Relaxed structures from a DFT study of the gas-phase ligand exchange Rh(C2H4)2(acac) + Al(CH3)3 → Rh(C2H4)2(CH3) + Al(acac)(CH3)2; acac: acetylacetonate

They can include metastable forms and fragments. Learned potentials proposed many of the starting structures.

The products' complex (1 Al, 12 C, 24 H, 2 O and 1 Rh atoms, singlet), relaxed in ωB97X-D3(BJ):
40
pbc="F F F"
Rh 0.565 0.008 -1.383
C -0.164 -1.574 -2.542
H -0.358 -2.449 -1.91
H 0.479 -1.776 -3.404
C -1.113 -0.525 -2.579
H -1.196 0.11 -3.467
H -2.042 -0.625 -2.004
C 2.323 0.289 -0.195
H 2.096 0.272 0.878
H 2.891 1.164 -0.528
C 2.402 -0.923 -0.912
H 2.248 -1.876 -0.395
H 3.028 -0.999 -1.806
C 0.132 1.194 4.202
H -0.765 1.67 4.627
H 0.869 1.991 4.019
H 0.545 0.47 4.916
C -0.227 0.565 2.885
O -0.761 1.337 2.029
C 0.04 -0.804 2.652
H 0.485 -1.392 3.453
C -0.232 -1.426 1.438
C 0.031 -2.888 1.229
H 0.617 -3.327 2.046
H -0.94 -3.405 1.16
H 0.545 -3.031 0.269
O -0.752 -0.812 0.425
Al -1.349 0.937 0.306
C -0.418 2.286 -0.802
H 0.607 2.239 -1.205
H -0.355 3.09 -0.043
H -1.085 2.626 -1.608
C -3.299 0.956 0.302
H -3.684 1.956 0.568
H -3.721 0.705 -0.686
H -3.722 0.243 1.03
C 1.449 0.811 -3.004
H 2.423 1.265 -2.754
H 0.793 1.596 -3.417
H 1.615 0.054 -3.788

The reactants' complex (1 Al, 12 C, 24 H, 2 O and 1 Rh atoms, singlet), relaxed in ωB97X-D3(BJ):
40
pbc="F F F"
Rh 0.019 -0.889 -1.234
C 0.109 -2.924 -1.708
H -0.879 -3.362 -1.876
H 0.69 -3.38 -0.899
C 0.752 -2.191 -2.711
H 1.841 -2.086 -2.707
H 0.275 -2.054 -3.686
C -1.174 0.016 -2.703
H -0.886 -0.272 -3.717
H -1.135 1.091 -2.496
C -1.977 -0.812 -1.912
H -2.324 -1.776 -2.296
H -2.587 -0.385 -1.11
C 0.497 3.119 0.202
H -0.271 3.25 0.978
H 1.374 3.733 0.442
H 0.061 3.454 -0.752
C 0.835 1.662 0.084
O -0.211 0.884 -0.126
C 2.125 1.209 0.212
H 2.889 1.945 0.464
C 2.534 -0.17 0.192
C 3.873 -0.507 0.799
H 4.633 0.236 0.515
H 4.187 -1.513 0.492
H 3.776 -0.48 1.897
O 1.865 -1.118 -0.277
Al -1.355 0.391 1.416
C -0.436 1.239 2.955
H 0.653 1.054 2.979
H -0.587 2.327 3.059
H -0.844 0.786 3.878
C -1.189 -1.586 1.48
H -1.654 -2.147 0.652
H -1.711 -1.91 2.401
H -0.147 -1.937 1.582
C -3.125 1.149 0.947
H -3.564 1.668 1.817
H -3.065 1.896 0.135
H -3.864 0.391 0.631

The products' complex (1 Al, 12 C, 24 H, 2 O and 1 Rh atoms, singlet), relaxed in ωB97X-D3(BJ):
40
pbc="F F F"
Rh -0.149 1.489 -0.062
C 1.527 1.941 1.14
H 1.653 3.025 1.224
H 1.483 1.423 2.104
C 1.977 1.256 -0.008
H 2.456 1.805 -0.825
H 2.27 0.202 0.068
C -1.572 2.192 1.302
H -1.441 3.257 1.516
H -1.592 1.554 2.194
C -2.25 1.769 0.135
H -2.63 2.508 -0.579
H -2.811 0.826 0.155
C 2.275 -3.65 -0.764
H 2.839 -4.074 0.077
H 2.969 -3.147 -1.455
H 1.78 -4.455 -1.327
C 1.241 -2.654 -0.321
O 0.508 -2.17 -1.238
C 1.131 -2.299 1.044
H 1.791 -2.782 1.763
C 0.226 -1.347 1.502
C 0.111 -1.012 2.959
H 0.925 -1.447 3.553
H 0.091 0.079 3.08
H -0.853 -1.399 3.326
O -0.593 -0.714 0.727
Al -0.881 -0.937 -1.089
C -0.389 0.466 -2.391
H -1.296 0.834 -2.892
H 0.176 -0.159 -3.109
H 0.28 1.328 -2.227
C 0.007 3.328 -0.87
H 1.043 3.551 -1.177
H -0.314 4.107 -0.16
H -0.642 3.385 -1.76
C -2.571 -1.871 -1.357
H -2.632 -2.296 -2.375
H -2.7 -2.708 -0.649
H -3.442 -1.205 -1.237

An intermediate (1 Al, 12 C, 24 H, 2 O and 1 Rh atoms, singlet), relaxed in ωB97X-D3(BJ):
40
pbc="F F F"
Rh -1.416 -0.232 -0.627
C -2.484 -1.395 -2.013
H -2.699 -0.797 -2.905
H -3.362 -1.859 -1.552
C -1.214 -1.955 -1.827
H -1.076 -2.846 -1.209
H -0.428 -1.797 -2.568
C -2.892 -0.722 0.879
H -3.81 -1.082 0.407
H -2.993 0.194 1.469
C -1.803 -1.559 1.058
H -1.841 -2.6 0.727
H -1.038 -1.326 1.803
C -0.596 2.709 2.507
H -1.69 2.819 2.512
H -0.209 2.707 3.535
H -0.179 3.58 1.975
C -0.208 1.471 1.733
O -0.805 1.312 0.636
C 0.778 0.612 2.287
H 1.071 0.813 3.318
C 1.417 -0.452 1.652
C 2.33 -1.354 2.443
H 3.339 -1.316 2.003
H 1.972 -2.39 2.344
H 2.38 -1.082 3.505
O 1.31 -0.761 0.412
Al 1.182 0.241 -1.129
C -0.646 0.897 -2.259
H 0.075 1.734 -2.269
H -0.587 0.377 -3.225
H -1.62 1.423 -2.203
C 2.075 1.952 -0.715
H 2.923 1.805 -0.022
H 1.422 2.72 -0.27
H 2.499 2.389 -1.637
C 2.05 -0.886 -2.488
H 1.846 -1.962 -2.357
H 1.779 -0.621 -3.525
H 3.145 -0.762 -2.408
